Relaxed surfaces of Hg2Cd2ZnTe5 (I-4m2)

Miller indices refer to the conventional cell with roughly a = 4.6 Å, c = 32.7 Å. A slab's termination, or an adsorbate's site, needn't be the most stable one. Unless it was free, the lattice is the bulk crystal's, which may come from another functional.

A (1 1 10) slab (8 Cd, 8 Hg, 20 Te and 4 Zn atoms), relaxed in RPBE with the first 20 atoms held:
40
Lattice="6.6283 0 0 0 23.5187 0 0 0 21.7213" pbc="T T F"
Te 1.657 23.391 9.542
Cd 3.314 2.259 9.576
Te 1.657 4.637 9.602
Hg 3.314 7.033 9.645
Te 1.657 9.424 9.685
Hg 3.314 11.816 9.724
Zn 3.314 21.184 9.685
Te 1.657 14.212 9.768
Cd 3.314 16.59 9.794
Te 1.657 18.976 9.828
Te 4.971 21.056 11.894
Cd 0 23.443 11.928
Te 4.971 2.302 11.953
Hg 0 4.698 11.997
Te 4.971 7.089 12.037
Zn 0 18.849 12.037
Hg 0 9.481 12.076
Te 4.971 11.877 12.12
Cd 0 14.254 12.145
Te 4.971 16.641 12.18
Te 4.896 2.135 7.14
Te 4.751 7.012 7.096
Te 4.756 11.818 7.181
Te 4.732 16.591 7.25
Te 4.708 21.301 7.366
Cd 6.097 4.618 7.786
Hg 6.086 9.403 7.836
Hg 6.088 14.2 7.925
Cd 6.115 18.93 7.997
Zn 6.111 23.462 7.988
Zn 2.797 16.57 13.733
Cd 2.8 21.103 13.725
Hg 2.774 2.313 13.796
Hg 2.772 7.11 13.886
Cd 2.782 11.895 13.935
Te 1.394 18.731 14.355
Te 1.442 4.695 14.54
Te 1.418 23.441 14.471
Te 1.437 9.502 14.626
Te 1.582 14.378 14.582

A (1 1 10) slab with N added as an adsorbate (8 Cd, 8 Hg, 1 N, 20 Te and 4 Zn atoms, net moment 1 μB), relaxed in RPBE with the first 20 atoms held:
41
Lattice="6.6283 0 0 0 23.5187 0 0 0 21.7213" pbc="T T F"
Te 4.751 7.012 5.846
Te 4.896 2.135 5.89
Te 4.756 11.818 5.931
Te 4.732 16.591 6
Te 4.708 21.301 6.116
Cd 6.097 4.618 6.536
Hg 6.086 9.403 6.586
Hg 6.088 14.2 6.675
Cd 6.115 18.93 6.747
Zn 6.111 23.462 6.738
Cd 3.314 2.259 8.326
Te 1.657 23.391 8.292
Te 1.657 4.637 8.352
Hg 3.314 7.033 8.395
Te 1.657 9.424 8.435
Zn 3.314 21.184 8.435
Hg 3.314 11.816 8.474
Te 1.657 14.212 8.518
Cd 3.314 16.59 8.544
Te 1.657 18.976 8.578
Te 4.984 21.084 10.618
Te 4.991 2.283 10.693
Te 5.024 7.021 10.744
Zn 0.081 18.902 10.833
Cd 0.082 23.44 10.789
Hg 0.138 4.636 10.892
Te 5.026 11.805 10.859
Te 5.037 16.725 10.855
Hg 0.145 9.407 10.95
Cd 0.028 14.299 10.988
Cd 2.871 21.156 12.486
Hg 2.873 2.246 12.568
Hg 2.92 6.921 12.615
Cd 2.923 11.513 12.715
Zn 3.066 16.834 12.718
Te 1.432 18.83 13.159
Te 1.464 23.441 13.319
Te 1.523 4.596 13.401
Te 1.495 9.23 13.485
Te 1.543 13.926 13.463
N 3.127 15.139 13.62

A (1 1 10) slab with N added as an adsorbate (8 Cd, 8 Hg, 1 N, 20 Te and 4 Zn atoms, net moment 1 μB), relaxed in RPBE with the first 20 atoms held:
41
Lattice="6.6283 0 0 0 23.5187 0 0 0 21.7213" pbc="T T F"
Te 4.751 7.012 5.846
Te 4.896 2.135 5.89
Te 4.756 11.818 5.931
Te 4.732 16.591 6
Te 4.708 21.301 6.116
Cd 6.097 4.618 6.536
Hg 6.086 9.403 6.586
Hg 6.088 14.2 6.675
Cd 6.115 18.93 6.747
Zn 6.111 23.462 6.738
Cd 3.314 2.259 8.326
Te 1.657 23.391 8.292
Te 1.657 4.637 8.352
Hg 3.314 7.033 8.395
Te 1.657 9.424 8.435
Zn 3.314 21.184 8.435
Hg 3.314 11.816 8.474
Te 1.657 14.212 8.518
Cd 3.314 16.59 8.544
Te 1.657 18.976 8.578
Te 4.983 21.096 10.611
Te 4.989 2.301 10.691
Te 4.989 7.005 10.754
Zn 0.046 18.89 10.825
Cd 0.081 23.465 10.784
Hg 0.154 4.647 10.89
Hg 0.034 9.41 10.915
Te 4.962 11.814 10.877
Te 5.062 16.652 10.912
Cd 0.146 14.187 11.05
Cd 2.849 21.228 12.447
Cd 2.626 11.594 12.521
Hg 2.875 2.316 12.569
Hg 2.877 7.028 12.63
N 1.634 13.568 12.588
Zn 3.045 16.924 12.681
Te 1.411 18.913 13.148
Te 1.463 23.502 13.313
Te 1.519 4.653 13.404
Te 1.401 9.29 13.471
Te 2.587 14.647 13.989

A (1 1 10) slab with N added as an adsorbate (8 Cd, 8 Hg, 1 N, 20 Te and 4 Zn atoms, net moment 1 μB), relaxed in RPBE with the first 20 atoms held:
41
Lattice="6.6283 0 0 0 23.5187 0 0 0 21.7213" pbc="T T F"
Te 4.751 7.012 5.846
Te 4.896 2.135 5.89
Te 4.756 11.818 5.931
Te 4.732 16.591 6
Te 4.708 21.301 6.116
Cd 6.097 4.618 6.536
Hg 6.086 9.403 6.586
Hg 6.088 14.2 6.675
Cd 6.115 18.93 6.747
Zn 6.111 23.462 6.738
Cd 3.314 2.259 8.326
Te 1.657 23.391 8.292
Te 1.657 4.637 8.352
Hg 3.314 7.033 8.395
Te 1.657 9.424 8.435
Zn 3.314 21.184 8.435
Hg 3.314 11.816 8.474
Te 1.657 14.212 8.518
Cd 3.314 16.59 8.544
Te 1.657 18.976 8.578
Te 4.969 21.07 10.621
Te 4.969 2.264 10.706
Te 5.08 7.131 10.731
Hg 0.034 4.687 10.827
Te 5.077 11.888 10.838
Zn 0.034 18.876 10.837
Cd 0.076 23.417 10.782
Te 5.013 16.658 10.88
Cd 0.114 14.256 11
Hg 0.42 9.654 11.154
Hg 2.832 2.165 12.55
Hg 3.082 6.512 12.512
Zn 2.885 16.66 12.472
Cd 2.849 21.091 12.484
Cd 3.23 12.202 12.991
Te 1.422 18.761 13.14
Te 1.432 23.376 13.326
Te 1.418 4.503 13.396
Te 1.69 14.505 13.405
Te 1.642 9.061 13.674
N 3.001 10.379 14.148

A (1 1 10) slab with N added as an adsorbate (8 Cd, 8 Hg, 1 N, 20 Te and 4 Zn atoms, net moment 1 μB), relaxed in RPBE with the first 20 atoms held:
41
Lattice="6.6283 0 0 0 23.5187 0 0 0 21.7213" pbc="T T F"
Te 4.751 7.012 5.846
Te 4.896 2.135 5.89
Te 4.756 11.818 5.931
Te 4.732 16.591 6
Te 4.708 21.301 6.116
Cd 6.097 4.618 6.536
Hg 6.086 9.403 6.586
Hg 6.088 14.2 6.675
Cd 6.115 18.93 6.747
Zn 6.111 23.462 6.738
Cd 3.314 2.259 8.326
Te 1.657 23.391 8.292
Te 1.657 4.637 8.352
Hg 3.314 7.033 8.395
Te 1.657 9.424 8.435
Zn 3.314 21.184 8.435
Hg 3.314 11.816 8.474
Te 1.657 14.212 8.518
Cd 3.314 16.59 8.544
Te 1.657 18.976 8.578
Te 4.921 21.324 10.604
Te 4.991 2.372 10.701
Cd 0.135 0.085 10.799
Te 5.029 7.027 10.759
Te 4.988 11.618 10.822
Zn 0.013 19.242 10.82
Hg 0.174 4.698 10.914
Hg 0.238 9.306 10.992
Te 4.862 17.168 10.989
Cd 0.148 13.78 11.089
N 6.39 15.939 11.357
Cd 2.866 21.179 12.519
Hg 2.896 2.316 12.609
Zn 1.247 16.466 12.591
Hg 2.951 7.056 12.686
Cd 2.946 11.807 12.75
Te 1.172 19.017 13.223
Te 1.476 23.499 13.344
Te 1.561 4.685 13.421
Te 1.582 9.406 13.507
Te 1.537 14.053 13.672

A (1 1 10) slab with N added as an adsorbate (8 Cd, 8 Hg, 1 N, 20 Te and 4 Zn atoms, net moment 1 μB), relaxed in RPBE with the first 20 atoms held:
41
Lattice="6.6283 0 0 0 23.5187 0 0 0 21.7213" pbc="T T F"
Te 4.751 7.012 5.846
Te 4.896 2.135 5.89
Te 4.756 11.818 5.931
Te 4.732 16.591 6
Te 4.708 21.301 6.116
Cd 6.097 4.618 6.536
Hg 6.086 9.403 6.586
Hg 6.088 14.2 6.675
Cd 6.115 18.93 6.747
Zn 6.111 23.462 6.738
Cd 3.314 2.259 8.326
Te 1.657 23.391 8.292
Te 1.657 4.637 8.352
Hg 3.314 7.033 8.395
Te 1.657 9.424 8.435
Zn 3.314 21.184 8.435
Hg 3.314 11.816 8.474
Te 1.657 14.212 8.518
Cd 3.314 16.59 8.544
Te 1.657 18.976 8.578
Te 4.961 21.046 10.622
Te 5.059 2.324 10.671
Hg 0.086 5.023 10.833
Hg 0.023 9.269 10.842
Te 5.044 11.854 10.805
Zn 0.03 18.855 10.831
Cd 0.044 23.421 10.757
Te 4.796 7.108 10.919
Te 4.985 16.646 10.888
Cd 0.059 14.256 10.977
Hg 2.994 1.86 12.458
Zn 2.849 16.582 12.47
Cd 2.832 20.993 12.47
Cd 2.927 12.048 12.611
Te 1.394 18.683 13.147
Te 1.474 4.252 13.321
Te 1.405 23.266 13.317
Te 1.637 14.43 13.388
Te 1.198 9.938 13.474
Hg 2.351 7.526 13.609
N 2.92 5.525 13.878

A (101) slab (6 Cd, 6 Hg, 15 Te and 3 Zn atoms), relaxed in r2SCAN+rVV10 with the first 10 atoms held:
30
Lattice="4.5358 0 0 -2.2679 16.3363 0 0 0 27.1602" pbc="T T F"
Hg 2.268 8.717 11.682
Te 0 10.376 11.914
Zn 2.268 15.077 12.573
Te 2.268 0.143 12.77
Hg 0 5.1 13.465
Te 2.268 6.751 13.696
Cd 0 11.705 14.391
Te 2.268 13.36 14.623
Cd 2.268 1.483 15.248
Te 0 3.127 15.478
Te 0 11.293 7.178
Hg 2.268 9.896 7.793
Te 2.268 0.788 7.99
Zn 2.268 15.978 8.657
Te 2.268 7.415 9.056
Hg 0 5.889 9.595
Cd 0 12.27 9.838
Te 2.268 13.904 10.207
Cd 2.268 1.915 10.564
Te 0 3.583 10.99
Te 0 9.586 16.239
Hg 2.268 7.839 16.446
Zn 2.268 14.402 17.119
Te 0 15.824 17.211
Hg 0 4.487 18.091
Cd 0 11.502 18.219
Te 2.268 6.094 18.502
Te 2.268 12.769 19.148
Cd 2.268 1.421 19.216
Te 0 2.578 20.214

A (118) slab (20 Cd, 20 Hg, 50 Te and 10 Zn atoms), relaxed in r2SCAN+rVV10 with the first 36 atoms held:
100
Lattice="12.8292 0 0 3.2073 20.6475 0 0 0 26.9452" pbc="T T F"
Zn 3.207 12.676 11.396
Zn 9.622 12.676 11.396
Te 8.018 10.57 11.773
Te 14.433 10.57 11.773
Cd 3.207 8.264 11.991
Cd 9.622 8.264 11.991
Te 1.604 5.968 12.216
Te 8.018 5.968 12.216
Hg 3.207 3.659 12.432
Hg 9.622 3.659 12.432
Te 1.604 1.356 12.652
Te 8.018 1.356 12.652
Hg 6.415 19.701 12.873
Hg 12.829 19.701 12.873
Te 4.811 17.392 13.089
Te 11.226 17.392 13.089
Cd 6.415 15.095 13.314
Cd 12.829 15.095 13.314
Te 4.811 12.789 13.532
Te 11.226 12.789 13.532
Zn 6.415 10.683 13.909
Zn 12.829 10.683 13.909
Te 4.811 8.578 14.286
Te 11.226 8.578 14.286
Cd 6.415 6.272 14.504
Cd 12.829 6.272 14.504
Te 4.811 3.975 14.729
Te 11.226 3.975 14.729
Hg 6.415 1.666 14.945
Hg 12.829 1.666 14.945
Te 8.018 20.011 15.165
Te 14.433 20.011 15.165
Hg 3.207 17.708 15.386
Hg 9.622 17.708 15.386
Te 8.018 15.399 15.602
Te 14.433 15.399 15.602
Te 1.844 10.377 7.042
Te 1.268 5.184 7.352
Te 7.809 5.301 7.445
Hg 1.942 7.792 7.443
Te 7.867 0.724 7.784
Te 1.503 0.821 7.778
Hg 9.657 6.883 8.427
Te 4.843 16.771 8.394
Te 11.244 16.774 8.385
Hg 9.158 3.041 8.474
Hg 2.852 3.142 8.486
Cd 5.977 19.244 8.86
Cd 12.421 19.213 8.899
Te 10.964 12.587 9.143
Te 4.551 12.658 9.124
Cd 13.098 10.79 9.241
Te 4.579 8.026 9.501
Zn 12.328 14.73 9.527
Zn 5.968 14.759 9.572
Hg 12.952 5.749 9.841
Te 11.456 8.224 9.811
Hg 6.379 5.984 9.9
Cd 5.864 10.423 10.008
Hg 0.173 1.113 10.215
Hg 6.544 1.102 10.231
Te 11.283 3.414 10.183
Te 4.939 3.465 10.208
Te 8.1 19.466 10.612
Te 14.547 19.469 10.631
Cd 3.277 17.096 10.702
Cd 9.692 17.128 10.693
Te 14.451 14.818 11.042
Te 8.077 14.833 11.072
Cd 3.286 13.122 15.923
Cd 9.722 13.159 15.923
Te 14.461 10.803 16.002
Te 8.032 10.855 16
Zn 9.63 8.772 16.438
Zn 3.221 8.698 16.46
Te 1.63 6.536 16.774
Te 8.053 6.615 16.754
Hg 12.31 19.959 16.93
Cd 9.629 4.29 17.049
Te 1.852 1.655 17.129
Cd 3.255 4.148 17.08
Te 8.091 1.944 17.245
Hg 12.281 15.672 17.321
Hg 5.852 15.546 17.353
Cd 5.927 11.013 17.776
Cd 12.372 11.144 17.76
Te 4.611 17.945 17.829
Hg 6.862 19.566 17.812
Te 10.867 17.935 17.968
Zn 5.922 6.652 18.249
Zn 12.335 6.869 18.236
Cd 12.924 3.167 18.378
Te 4.59 13.331 18.398
Te 11.021 13.435 18.394
Te 4.565 8.8 18.707
Te 10.954 8.964 18.701
Cd 5.82 2.067 18.939
Te 4.806 4.622 19.366
Te 11.166 4.843 19.406
Te 8.2 20.382 19.988

A (116) slab (8 Cd, 8 Hg, 20 Te and 4 Zn atoms), relaxed in r2SCAN+rVV10 with the first 17 atoms held:
40
Lattice="6.4146 0 0 0 18.8231 0 0 0 26.5849" pbc="T T F"
Cd 0 11.251 11.125
Cd 3.207 18.198 11.525
Te 4.811 9.005 11.655
Te 1.604 15.941 12.049
Hg 0 6.746 12.177
Te 4.811 4.493 12.703
Zn 3.207 13.905 12.703
Hg 0 2.241 13.229
Te 1.604 11.868 13.358
Te 4.811 18.804 13.751
Cd 3.207 9.612 13.882
Cd 0 16.558 14.281
Te 1.604 7.366 14.412
Te 4.811 14.302 14.805
Hg 3.207 5.106 14.934
Te 1.604 2.854 15.46
Zn 0 12.265 15.46
Te 5.498 8.445 7.567
Te 4.819 3.468 7.933
Hg 6.144 5.825 8.474
Te 1.009 10.222 8.54
Te 4.758 17.574 9.232
Cd 5.941 1.261 9.271
Hg 3.172 8.617 9.38
Te 1.9 6.171 10.128
Hg 3.444 3.77 10.344
Te 4.607 13.393 10.511
Zn 5.877 15.638 10.553
Te 1.662 1.671 10.985
Hg 2.679 0.335 15.483
Te 4.827 10.192 16.104
Cd 2.69 14.819 16.477
Cd 6.379 7.865 16.678
Te 1.303 17.173 16.741
Te 5.118 5.378 17.067
Zn 2.697 10.607 17.521
Te 1.312 12.758 17.688
Cd 3.093 6.678 18.229
Hg 1.532 4.288 18.555
Te 1.542 8.746 18.912
